Fr4CaP2 (R-3m)

This crystal was derived from Fr4CdP2 (R-3m; itself a constructed crystal) by replacing Cd by Ca.

We optimised the atoms and lattice with plane-wave r2SCAN in our DFT code, keeping the symmetry. For comparison we relaxed it with PBEsol (our DFT code), r2SCAN+SOC (our DFT code) and the machine-learned potential PET-MAD-S 1.6.

Computing times, on virtual CPUs of a shared AMD EPYC server
Method | k-points | One run
r2SCAN (our DFT code) | 7×7×7 | 1.9 min on 1 CPU
PBEsol (our DFT code) | 7×7×7 | 78 s on 1 CPU
TASK (VASP) | 7×7×7 | not given
r2SCAN+SOC (our DFT code) | 7×7×7 | 73 s on 4 CPUs
HSE06 (our DFT code) | 7×7×7 | 63 s on 16 CPUs
PET-MAD-S 1.6 | n/a | under 1 s on 1 CPU
One run is the wall time to compute the 7-atom cell from scratch, at fixed geometry with those k-points, plus any analysis of its bands, orbitals and charges, which differs between methods.

The formation energy's elemental references include orthorhombic P. The density of states is a broadened average over interpolated bands, and can be 20% or more from the value at the Fermi level itself.

The crystal is trigonal (R-3m). Its primitive cell in extended XYZ format, in Å:
7
Lattice="3.2411 5.6137 0 -3.2411 5.6137 0 0 -3.7425 10.2937" pbc="T T T"
P 0 0 2.697
P 0 7.485 7.597
Ca 0 0 0
Fr 0 0 6.389
Fr 0 7.485 3.905
Fr 0 3.742 2.226
Fr 0 3.742 8.067

Property | r2SCAN | PBEsol | r2SCAN+SOC | PET-MAD-S 1.6
Formation energy (eV/atom) | −0.332 | −0.199 | −0.340 | −0.322
Volume per atom (Å³) | 53.51 | 49.96 | 53.12 | 50.11
Bulk modulus (GPa) | 11 | 12 | n/a | 14
Density of states at E_F (states/eV per atom) | 0.79 | 0.80 | 0.68 | n/a
Shear modulus (GPa) | 4 | 4 | n/a | 5
Debye temperature from elasticity (K) | 80 | 83 | n/a | 92
Highest phonon at Γ (cm⁻¹) | n/a | 309 | n/a | 317

It has no band gap in r2SCAN, and the states at the Fermi level are mainly P p. TASK in the program VASP disagrees on the band gap, giving 1.04 eV.

At 0 K, PBEsol finds no imaginary vibration at the zone centre.